Relaxed structures: R-3m CuInO2(11-20) on Pca21 Bi2MoO6(110)

3 cells of CuInO2(11-20) on 1 of Bi2MoO6(110), with [1-100] along [001]; the film is strained by −1.6% and −4.2% in the plane and +3.1% along its normal. The learned potential PET-MAD placed the film on the substrate, for up to three pairs of terminations. DFT then relaxed up to 6 Å on each side of the interface, with the rest of the substrate held and the rest of the film rigid, and the same atoms of each slab alone.

The interface (32 Bi, 42 Cu, 42 In, 16 Mo and 180 O atoms), relaxed in r2SCAN+rVV10:
312
Lattice="5.4732 0 0 0 17.0845 0 0 0 57.6" pbc="T T F"
O 1.805 2.873 6.759
O 1.333 10.657 7.031
O 4.07 1.402 7.267
Bi 0.335 16.858 7.367
Bi 0.067 8.243 7.562
O 3.534 12.231 7.677
Mo 2.729 2.27 8.057
O 3.454 9.214 8.088
O 1.478 6.676 8.223
Mo 2.614 10.861 8.182
O 4.325 6.662 8.325
O 1.589 15.297 8.27
O 4.453 15.603 8.331
O 1.447 1.08 8.796
O 3.134 3.727 8.999
Bi 0.144 13.782 9
Bi 0.145 5.052 9.105
O 0.622 8.838 9.54
Bi 2.816 7.371 9.741
O 1.664 11.3 9.681
O 4.088 1.37 9.885
O 4.311 10.909 9.942
Bi 2.829 15.921 9.986
O 0.656 3.071 10.718
O 1.565 5.706 10.731
O 4.313 14.228 10.709
O 0.536 16.68 10.703
O 4.324 5.653 10.826
Mo 0.134 10.173 10.828
O 1.555 14.162 10.756
Mo 0.053 1.351 10.884
Bi 2.773 4.098 11.572
O 2.004 9.34 11.813
Bi 2.791 12.569 11.79
O 0.561 11.595 11.888
O 2.045 1.321 11.975
O 4.746 9.188 12.039
Bi 0.076 15.032 12.423
O 4.786 1.287 12.493
O 3.339 16.048 12.548
Bi 0.018 6.427 12.622
O 3.249 7.316 13.196
Mo 2.839 0.559 13.357
O 1.545 4.821 13.35
O 4.282 4.788 13.446
Mo 2.839 9.119 13.363
O 4.35 13.405 13.377
O 1.613 13.38 13.451
O 3.339 10.878 13.689
Bi 0.076 11.761 14.206
O 3.249 2.093 14.319
O 1.467 17.037 14.293
Bi 0.018 3.148 14.403
O 1.467 9.033 14.474
O 4.203 16.822 14.928
Bi 2.755 5.623 15
O 0.512 6.678 15.084
O 4.203 8.818 15.11
Bi 2.813 14.094 15.196
O 0.602 14.977 15.714
O 1.545 3.982 15.956
Mo 0.102 8.211 16.046
O 1.613 12.45 16.026
O 4.35 12.475 15.951
Mo 0.102 16.736 16.04
O 4.282 3.95 16.052
O 0.512 1.454 16.207
Bi 2.755 2.344 16.78
O 0.602 9.807 16.854
O 2.032 7.604 16.983
Bi 2.813 10.823 16.979
O 2.032 16.649 17.153
O 4.769 7.452 17.435
Bi 0.076 13.278 17.609
O 4.769 16.496 17.605
O 3.339 14.294 17.734
Bi 0.018 4.673 17.808
O 3.249 5.562 18.382
O 1.545 3.067 18.536
Mo 2.839 7.365 18.548
Mo 2.839 15.89 18.543
O 4.282 3.034 18.632
O 1.613 11.626 18.637
O 4.35 11.651 18.562
O 3.339 9.124 18.875
Bi 0.076 10.007 19.392
O 3.249 0.339 19.504
O 1.467 15.283 19.478
Bi 0.018 1.394 19.588
O 1.467 7.279 19.66
O 4.203 15.068 20.114
Bi 2.755 3.869 20.186
O 0.512 4.924 20.27
O 4.203 7.063 20.296
Bi 2.813 12.34 20.382
O 0.602 13.223 20.899
O 1.545 2.228 21.142
O 4.35 10.721 21.137
O 4.282 2.196 21.238
Mo 0.102 6.457 21.231
O 1.613 10.696 21.212
Mo 0.102 14.982 21.225
O 0.512 16.785 21.392
Bi 2.721 0.558 21.955
O 0.617 8.059 22.017
O 2.054 5.897 22.139
Bi 2.83 9.134 22.135
O 2.014 14.97 22.446
O 4.755 5.689 22.595
O 4.764 14.796 22.791
Bi 0.039 11.551 22.851
O 3.463 12.548 22.864
Bi 0.043 2.816 22.961
O 3.179 3.734 23.465
O 1.506 1.246 23.659
Mo 2.732 5.47 23.709
Mo 2.819 14.056 23.739
O 4.345 9.893 23.779
O 4.242 1.21 23.878
O 1.655 9.885 23.889
O 3.4 7.059 24.38
O 1.535 13.217 24.502
O 1.264 5.352 24.693
Bi 0.285 8.283 24.654
Bi 5.34 16.654 24.913
O 3.286 15.263 25.031
Bi 2.706 1.977 25.403
O 0.552 3.029 25.419
O 4.608 12.49 25.506
Bi 2.947 10.489 25.618
O 3.806 4.733 25.763
O 1.48 0.366 26.119
O 4.487 9.024 26.247
Mo 5.432 4.449 26.36
O 1.788 8.737 26.424
O 0.603 14.756 26.49
O 4.157 0.386 26.656
Bi 3.304 7.26 26.811
O 0.334 6.205 26.901
Mo 5.325 13.181 26.973
O 1.281 12.011 27.16
Bi 2.45 16.016 27.346
O 3.745 13.952 27.621
O 5.195 3.615 27.879
O 4.423 11.648 28.515
In 4.633 1.392 28.592
O 2.734 2.27 28.63
Cu 4.498 9.839 28.714
O 0.844 0.139 28.84
Cu 2.599 4.07 28.753
O 2.501 5.894 28.805
O 4.333 7.999 28.807
In 2.541 12.617 28.791
In 0.661 6.901 28.859
O 0.714 13.721 28.973
Cu 0.537 15.497 29.404
O 3.631 0.155 30.273
In 1.815 1.294 30.341
O 1.69 11.518 30.439
In 5.262 12.491 30.422
O 5.385 2.241 30.46
Cu 5.333 4.035 30.543
O 5.277 5.838 30.472
In 3.431 6.882 30.462
O 1.583 7.94 30.476
Cu 1.635 9.732 30.49
O 3.452 13.626 30.524
Cu 3.562 15.44 30.46
O 0.87 0.12 32.077
In 4.466 1.104 32.078
O 2.633 2.186 32.132
Cu 2.623 3.993 32.122
O 2.58 5.803 32.13
O 4.351 7.896 32.144
Cu 4.372 9.695 32.14
O 4.403 11.491 32.124
In 2.551 12.568 32.142
O 0.688 13.587 32.137
Cu 0.772 15.399 32.076
In 0.729 6.847 32.159
O 3.52 0.095 33.814
In 1.667 1.138 33.815
O 5.285 2.181 33.815
Cu 5.314 3.985 33.814
O 5.344 5.789 33.814
In 3.491 6.833 33.815
O 1.636 7.876 33.815
Cu 1.665 9.68 33.814
O 1.696 11.484 33.814
In 5.316 12.528 33.815
O 3.46 13.571 33.815
Cu 3.49 15.375 33.814
O 0.783 0.095 35.515
In 4.404 1.138 35.515
O 2.548 2.181 35.515
Cu 2.577 3.985 35.515
O 2.608 5.789 35.515
In 0.755 6.833 35.515
O 4.373 7.876 35.515
Cu 4.402 9.68 35.515
O 4.432 11.484 35.515
In 2.579 12.528 35.515
O 0.724 13.571 35.515
Cu 0.753 15.375 35.515
O 3.52 0.095 37.215
In 1.667 1.138 37.216
O 5.285 2.181 37.216
Cu 5.314 3.985 37.216
O 5.344 5.789 37.215
In 3.491 6.833 37.216
O 1.636 7.876 37.216
Cu 1.665 9.68 37.216
O 1.696 11.484 37.215
In 5.316 12.528 37.216
O 3.46 13.571 37.216
Cu 3.49 15.375 37.216
O 0.783 0.095 38.916
In 4.404 1.138 38.917
O 2.548 2.181 38.917
Cu 2.577 3.985 38.916
O 2.608 5.789 38.916
In 0.755 6.833 38.917
O 4.373 7.876 38.917
Cu 4.402 9.68 38.916
O 4.432 11.484 38.916
In 2.579 12.528 38.917
O 0.724 13.571 38.917
Cu 0.753 15.375 38.916
O 3.52 0.095 40.617
In 1.667 1.138 40.617
O 5.285 2.181 40.618
Cu 5.314 3.985 40.617
O 5.344 5.789 40.617
In 3.491 6.833 40.617
O 1.636 7.876 40.618
Cu 1.665 9.68 40.617
O 1.696 11.484 40.617
In 5.316 12.528 40.617
O 3.46 13.571 40.618
Cu 3.49 15.375 40.617
O 0.783 0.095 42.317
In 4.404 1.138 42.318
O 2.548 2.181 42.318
Cu 2.577 3.985 42.318
O 2.608 5.789 42.317
In 0.755 6.833 42.318
O 4.373 7.876 42.318
Cu 4.402 9.68 42.318
O 4.432 11.484 42.317
In 2.579 12.528 42.318
O 0.724 13.571 42.318
Cu 0.753 15.375 42.318
O 3.52 0.095 44.018
In 1.667 1.138 44.019
O 5.285 2.181 44.019
Cu 5.314 3.985 44.018
O 5.344 5.789 44.018
In 3.491 6.833 44.019
O 1.636 7.876 44.019
Cu 1.665 9.68 44.018
O 1.696 11.484 44.018
In 5.316 12.528 44.019
O 3.46 13.571 44.019
Cu 3.49 15.375 44.018
O 0.783 0.095 45.719
In 4.404 1.138 45.719
O 2.548 2.181 45.72
Cu 2.577 3.985 45.719
O 2.608 5.789 45.719
In 0.755 6.833 45.719
O 4.373 7.876 45.72
Cu 4.402 9.68 45.719
O 4.432 11.484 45.719
In 2.579 12.528 45.719
O 0.724 13.571 45.72
Cu 0.753 15.375 45.719
O 3.525 0.098 47.415
In 1.666 1.136 47.392
O 5.282 2.181 47.413
Cu 5.321 3.987 47.408
O 5.349 5.793 47.415
In 3.491 6.831 47.392
O 1.634 7.876 47.413
Cu 1.672 9.682 47.408
O 1.701 11.487 47.415
In 5.315 12.525 47.392
O 3.458 13.571 47.413
Cu 3.497 15.377 47.408
Cu 2.573 3.988 48.992
Cu 4.397 9.683 48.992
Cu 0.749 15.378 48.992
O 0.757 0.084 49.055
O 2.575 2.196 49.05
O 2.582 5.779 49.055
O 4.4 7.891 49.05
O 4.406 11.474 49.055
O 0.751 13.586 49.05
In 4.404 1.141 49.173
In 0.755 6.836 49.173
In 2.58 12.531 49.173
In 1.669 1.144 50.698
Cu 5.32 3.989 50.67
In 3.493 6.839 50.698
Cu 1.671 9.684 50.67
In 5.318 12.534 50.698
Cu 3.495 15.378 50.67
O 3.384 0.101 50.786
O 5.422 2.18 50.79
O 5.208 5.796 50.786
O 1.773 7.875 50.79
O 1.559 11.491 50.786
O 3.597 13.569 50.79

The strained slab of R-3m CuInO2(11-20) alone (42 Cu, 42 In and 84 O atoms), relaxed in r2SCAN+rVV10:
168
Lattice="5.4732 0 0 0 17.0845 0 0 0 35.84" pbc="T T F"
O 0.615 0.048 6.895
O 2.653 2.13 6.889
O 2.439 5.743 6.895
O 4.477 7.825 6.89
O 4.263 11.438 6.895
O 0.829 13.52 6.889
In 4.37 1.089 7.008
Cu 2.546 3.936 7.007
In 0.721 6.783 7.008
Cu 4.372 9.631 7.007
In 2.546 12.478 7.008
Cu 0.723 15.326 7.007
In 1.634 1.093 8.523
In 3.458 6.788 8.523
In 5.283 12.484 8.523
O 3.463 0.036 8.633
O 5.278 2.149 8.628
O 5.288 5.731 8.633
O 1.629 7.844 8.628
O 1.638 11.426 8.633
O 3.453 13.539 8.628
Cu 5.283 3.94 8.682
Cu 1.632 9.635 8.682
Cu 3.455 15.33 8.682
O 0.754 0.057 10.267
In 4.37 1.097 10.306
O 2.513 2.137 10.264
Cu 2.545 3.944 10.265
O 2.578 5.751 10.267
In 0.722 6.792 10.306
O 4.337 7.832 10.264
Cu 4.371 9.639 10.265
O 4.403 11.446 10.267
In 2.546 12.486 10.305
O 0.689 13.527 10.264
Cu 0.723 15.334 10.265
O 3.487 0.056 11.97
In 1.634 1.099 11.971
O 5.252 2.142 11.971
Cu 5.281 3.946 11.97
O 5.311 5.75 11.97
In 3.458 6.794 11.971
O 1.603 7.837 11.971
Cu 1.632 9.641 11.97
O 1.662 11.445 11.97
In 5.283 12.489 11.971
O 3.427 13.531 11.971
Cu 3.457 15.336 11.97
O 0.75 0.056 13.671
In 4.37 1.099 13.672
O 2.515 2.142 13.672
Cu 2.544 3.946 13.671
O 2.575 5.75 13.671
In 0.722 6.794 13.672
O 4.34 7.837 13.672
Cu 4.369 9.641 13.671
O 4.399 11.445 13.671
In 2.546 12.489 13.672
O 0.691 13.531 13.672
Cu 0.72 15.336 13.671
O 3.487 0.056 15.372
In 1.634 1.099 15.372
O 5.252 2.142 15.373
Cu 5.281 3.946 15.372
O 5.311 5.75 15.372
In 3.458 6.794 15.372
O 1.603 7.837 15.373
Cu 1.632 9.641 15.372
O 1.662 11.445 15.372
In 5.283 12.489 15.372
O 3.427 13.531 15.373
Cu 3.457 15.336 15.372
O 0.75 0.056 17.072
In 4.37 1.099 17.073
O 2.515 2.142 17.073
Cu 2.544 3.946 17.073
O 2.575 5.75 17.072
In 0.722 6.794 17.073
O 4.34 7.837 17.073
Cu 4.369 9.641 17.073
O 4.399 11.445 17.072
In 2.546 12.489 17.073
O 0.691 13.531 17.073
Cu 0.72 15.336 17.073
O 3.487 0.056 18.773
In 1.634 1.099 18.774
O 5.252 2.142 18.774
Cu 5.281 3.946 18.773
O 5.311 5.75 18.773
In 3.458 6.794 18.774
O 1.603 7.837 18.774
Cu 1.632 9.641 18.773
O 1.662 11.445 18.773
In 5.283 12.489 18.774
O 3.427 13.531 18.774
Cu 3.457 15.336 18.773
O 0.75 0.056 20.474
In 4.37 1.099 20.475
O 2.515 2.142 20.475
Cu 2.544 3.946 20.474
O 2.575 5.75 20.474
In 0.722 6.794 20.475
O 4.34 7.837 20.475
Cu 4.369 9.641 20.474
O 4.399 11.445 20.474
In 2.546 12.489 20.475
O 0.691 13.531 20.475
Cu 0.72 15.336 20.474
O 3.487 0.056 22.174
In 1.634 1.099 22.175
O 5.252 2.142 22.175
Cu 5.281 3.946 22.175
O 5.311 5.75 22.174
In 3.458 6.794 22.175
O 1.603 7.837 22.175
Cu 1.632 9.641 22.175
O 1.662 11.445 22.174
In 5.283 12.489 22.175
O 3.427 13.531 22.175
Cu 3.457 15.336 22.175
O 0.75 0.056 23.875
In 4.37 1.099 23.876
O 2.515 2.142 23.876
Cu 2.544 3.946 23.875
O 2.575 5.75 23.875
In 0.722 6.794 23.876
O 4.34 7.837 23.876
Cu 4.369 9.641 23.875
O 4.399 11.445 23.875
In 2.546 12.489 23.876
O 0.691 13.531 23.876
Cu 0.72 15.336 23.875
In 1.633 1.097 25.549
In 3.458 6.792 25.549
In 5.282 12.487 25.549
O 3.492 0.059 25.571
O 5.249 2.142 25.57
Cu 5.288 3.948 25.564
O 5.316 5.753 25.571
O 1.601 7.837 25.57
Cu 1.639 9.643 25.564
O 1.668 11.448 25.571
O 3.425 13.531 25.57
Cu 3.463 15.338 25.564
Cu 2.54 3.949 27.148
Cu 4.364 9.644 27.148
Cu 0.716 15.339 27.148
O 0.724 0.045 27.211
O 2.542 2.157 27.206
O 2.548 5.74 27.211
O 4.367 7.852 27.206
O 4.373 11.435 27.211
O 0.718 13.547 27.206
In 4.371 1.102 27.329
In 0.722 6.797 27.329
In 2.547 12.492 27.329
Cu 5.286 3.95 28.826
Cu 1.638 9.645 28.826
Cu 3.462 15.339 28.826
O 3.351 0.062 28.943
In 1.636 1.105 28.854
O 5.389 2.141 28.946
O 5.175 5.757 28.943
In 3.46 6.8 28.854
O 1.74 7.836 28.946
O 1.526 11.452 28.943
In 5.285 12.495 28.854
O 3.564 13.53 28.946

The interface (32 Bi, 42 Cu, 42 In, 16 Mo and 180 O atoms), relaxed in r2SCAN+rVV10:
312
Lattice="5.4732 0 0 0 17.0845 0 0 0 57.6" pbc="T T F"
O 0.697 9.064 6.91
O 3.95 1.252 7.251
O 3.897 10.589 7.417
Bi 2.597 7.65 7.501
Bi 2.861 15.904 7.57
O 0.594 2.971 7.72
O 0.784 16.944 7.957
O 1.363 6.086 8.146
Mo 5.38 1.454 8.219
Mo 5.331 9.983 8.174
O 4.263 14.313 8.208
O 1.613 14.321 8.299
O 3.959 6.139 8.368
Bi 2.696 4.416 8.881
O 0.618 11.402 8.97
Bi 2.899 12.709 9.076
O 1.978 8.911 9.167
O 4.657 8.853 9.419
O 1.846 1.679 9.638
O 3.302 16.394 9.611
Bi 0.114 15.009 9.747
O 4.658 1.554 9.884
Bi 5.405 6.489 9.966
O 4.232 4.694 10.692
O 1.545 4.79 10.664
O 4.356 13.387 10.748
Mo 2.803 0.761 10.755
O 3.235 7.248 10.81
Mo 2.844 9.025 10.787
O 1.617 13.361 10.834
O 3.429 10.749 10.86
Bi 0.113 11.794 11.596
O 1.579 17.007 11.717
Bi 5.464 3.138 11.77
O 3.255 2.133 11.875
O 1.462 9.11 11.876
O 4.285 16.804 12.236
Bi 2.745 5.552 12.395
O 0.512 6.678 12.482
O 4.203 8.818 12.508
Bi 2.813 14.094 12.594
O 0.602 14.977 13.111
O 4.35 12.475 13.349
O 4.282 3.95 13.45
O 1.545 3.982 13.354
Mo 0.102 8.211 13.443
O 1.613 12.45 13.424
Mo 0.102 16.736 13.437
O 0.512 1.454 13.604
Bi 2.755 2.344 14.178
O 0.602 9.807 14.252
O 2.032 7.604 14.38
Bi 2.813 10.823 14.377
O 2.032 16.649 14.55
O 4.769 7.452 14.833
Bi 0.076 13.278 15.006
O 4.769 16.496 15.003
O 3.339 14.294 15.131
Bi 0.018 4.673 15.206
O 3.249 5.562 15.779
O 1.545 3.067 15.934
Mo 2.839 7.365 15.946
Mo 2.839 15.89 15.94
O 4.282 3.034 16.029
O 1.613 11.626 16.034
O 4.35 11.651 15.96
O 3.339 9.124 16.272
Bi 0.076 10.007 16.789
O 3.249 0.339 16.902
O 1.467 15.283 16.876
Bi 0.018 1.394 16.986
O 1.467 7.279 17.057
O 4.203 15.068 17.511
Bi 2.755 3.869 17.583
O 0.512 4.924 17.667
O 4.203 7.063 17.693
Bi 2.813 12.34 17.779
O 0.602 13.223 18.297
O 1.545 2.228 18.539
O 4.35 10.721 18.535
O 4.282 2.196 18.635
Mo 0.102 6.457 18.629
O 1.613 10.696 18.609
Mo 0.102 14.982 18.623
O 0.512 16.785 18.79
Bi 2.755 0.59 19.363
O 0.602 8.053 19.438
O 2.032 5.85 19.566
Bi 2.813 9.069 19.562
O 2.032 14.895 19.736
O 4.769 5.697 20.018
Bi 0.076 11.524 20.192
O 4.769 14.742 20.188
O 3.339 12.54 20.317
Bi 0.018 2.919 20.391
O 3.249 3.808 20.965
O 1.545 1.313 21.119
Mo 2.839 5.611 21.132
O 4.35 9.897 21.145
Mo 2.839 14.135 21.126
O 4.282 1.28 21.215
O 1.613 9.872 21.22
O 3.339 7.37 21.458
Bi 5.471 8.24 21.987
O 3.298 15.649 22.049
O 1.4 13.595 22.052
Bi 0.07 16.793 22.183
O 1.552 5.559 22.335
O 0.592 3.169 22.749
O 4.112 13.257 22.685
Bi 2.759 2.149 22.79
O 4.293 5.363 22.883
Bi 2.767 10.53 22.923
O 0.579 11.4 23.167
O 4.274 8.941 23.707
Mo 0.091 13.094 23.654
O 1.606 0.501 23.758
O 4.395 0.525 23.9
Mo 0.059 4.546 23.854
O 1.534 8.945 23.874
O 0.414 14.851 24.145
Bi 3.094 15.941 24.744
Bi 2.712 7.307 24.755
O 1.984 12.841 24.803
O 1.932 3.521 24.949
O 4.586 3.613 24.946
O 0.596 5.937 24.98
O 4.838 12.569 25.269
Bi 0.009 9.65 25.5
Bi 0.333 1.05 25.578
O 3.267 10.599 25.874
O 4.286 7.995 26.103
Mo 3.013 12.355 26.135
O 1.742 16.612 26.236
O 3.332 5.468 26.446
O 4.598 16.523 26.353
O 1.47 8.046 26.532
Mo 2.604 3.813 26.59
O 3.518 14.209 26.65
Bi 0.403 14.82 26.719
O 3.607 2.39 26.983
Bi 5.292 6.473 27.145
O 0.98 4.073 27.344
O 2.112 12.325 27.653
O 0.064 9.739 28.443
In 1.903 8.756 28.532
Cu 5.363 11.527 28.617
In 5.096 2.946 28.69
O 5.076 13.309 28.735
O 1.417 15.341 28.717
O 1.339 1.832 28.812
O 3.345 4.117 28.774
O 3.635 7.601 28.77
In 3.198 14.21 28.765
Cu 1.435 0.063 28.945
Cu 3.327 5.87 29.295
O 0.873 7.681 30.202
In 4.543 8.838 30.223
In 2.366 2.95 30.306
Cu 0.73 5.881 30.338
O 2.629 9.751 30.293
O 4.151 15.416 30.304
Cu 4.2 0.135 30.372
O 4.226 1.936 30.397
O 0.549 4.086 30.353
In 0.515 14.321 30.384
Cu 2.491 11.523 30.498
O 2.38 13.314 30.506
Cu 1.472 0.179 32.007
In 5.163 3.046 32.029
O 3.299 4.077 32.01
Cu 3.416 5.883 31.966
O 3.541 7.691 31.98
In 1.668 8.663 31.992
O 5.31 9.742 32.01
O 1.447 15.459 32.013
O 1.534 1.98 32.067
Cu 5.241 11.545 32.061
O 5.152 13.347 32.1
In 3.329 14.462 32.062
Cu 4.295 0.183 33.716
O 4.325 1.987 33.716
In 2.472 3.031 33.717
O 0.617 4.074 33.717
Cu 0.646 5.878 33.716
O 0.676 7.682 33.716
In 4.296 8.726 33.717
O 2.441 9.768 33.717
Cu 2.47 11.573 33.716
O 2.501 13.377 33.716
In 0.648 14.42 33.717
O 4.266 15.463 33.717
Cu 1.558 0.183 35.417
O 1.589 1.987 35.417
In 5.209 3.031 35.417
O 3.353 4.074 35.418
Cu 3.383 5.878 35.417
O 3.413 7.682 35.417
In 1.56 8.726 35.417
O 5.178 9.768 35.418
Cu 5.207 11.573 35.417
O 5.237 13.377 35.417
In 3.384 14.42 35.417
O 1.529 15.463 35.418
Cu 4.295 0.183 37.118
O 4.325 1.987 37.117
In 2.472 3.031 37.118
O 0.617 4.074 37.118
Cu 0.646 5.878 37.118
O 0.676 7.682 37.117
In 4.296 8.726 37.118
O 2.441 9.768 37.118
Cu 2.47 11.573 37.118
O 2.501 13.377 37.117
In 0.648 14.42 37.118
O 4.266 15.463 37.118
Cu 1.558 0.183 38.818
O 1.589 1.987 38.818
In 5.209 3.031 38.819
O 3.353 4.074 38.819
Cu 3.383 5.878 38.818
O 3.413 7.682 38.818
In 1.56 8.726 38.819
O 5.178 9.768 38.819
Cu 5.207 11.573 38.818
O 5.237 13.377 38.818
In 3.384 14.42 38.819
O 1.529 15.463 38.819
Cu 4.295 0.183 40.519
O 4.325 1.987 40.519
In 2.472 3.031 40.52
O 0.617 4.074 40.52
Cu 0.646 5.878 40.519
O 0.676 7.682 40.519
In 4.296 8.726 40.52
O 2.441 9.768 40.52
Cu 2.47 11.573 40.519
O 2.501 13.377 40.519
In 0.648 14.42 40.52
O 4.266 15.463 40.52
Cu 1.558 0.183 42.22
O 1.589 1.987 42.22
In 5.209 3.031 42.22
O 3.353 4.074 42.22
Cu 3.383 5.878 42.22
O 3.413 7.682 42.22
In 1.56 8.726 42.22
O 5.178 9.768 42.22
Cu 5.207 11.573 42.22
O 5.237 13.377 42.22
In 3.384 14.42 42.22
O 1.529 15.463 42.22
Cu 4.295 0.183 43.92
O 4.325 1.987 43.92
In 2.472 3.031 43.921
O 0.617 4.074 43.921
Cu 0.646 5.878 43.92
O 0.676 7.682 43.92
In 4.296 8.726 43.921
O 2.441 9.768 43.921
Cu 2.47 11.573 43.92
O 2.501 13.377 43.92
In 0.648 14.42 43.921
O 4.266 15.463 43.921
Cu 1.558 0.183 45.621
O 1.589 1.987 45.621
In 5.209 3.031 45.622
O 3.353 4.074 45.622
Cu 3.383 5.878 45.621
O 3.413 7.682 45.621
In 1.56 8.726 45.622
O 5.178 9.768 45.622
Cu 5.207 11.573 45.621
O 5.237 13.377 45.621
In 3.384 14.42 45.622
O 1.529 15.463 45.622
Cu 4.302 0.185 47.31
O 4.33 1.99 47.317
In 2.472 3.029 47.295
O 0.615 4.074 47.316
Cu 0.653 5.88 47.31
O 0.681 7.685 47.317
In 4.296 8.723 47.295
O 2.439 9.768 47.316
Cu 2.477 11.574 47.31
O 2.506 13.38 47.317
In 0.647 14.418 47.295
O 4.263 15.463 47.316
Cu 1.554 0.186 48.894
Cu 3.378 5.881 48.894
Cu 5.203 11.575 48.894
O 1.562 1.977 48.957
O 3.38 4.089 48.952
O 3.387 7.672 48.957
O 5.205 9.784 48.952
O 5.211 13.367 48.957
O 1.556 15.479 48.952
In 5.209 3.034 49.075
In 1.56 8.729 49.075
In 3.385 14.423 49.075
Cu 4.3 0.187 50.572
In 2.474 3.037 50.6
Cu 0.652 5.881 50.572
In 4.298 8.732 50.6
Cu 2.476 11.576 50.572
In 0.65 14.426 50.6
O 4.189 1.994 50.689
O 0.754 4.072 50.692
O 0.54 7.689 50.689
O 2.578 9.767 50.692
O 2.365 13.383 50.689
O 4.402 15.462 50.692
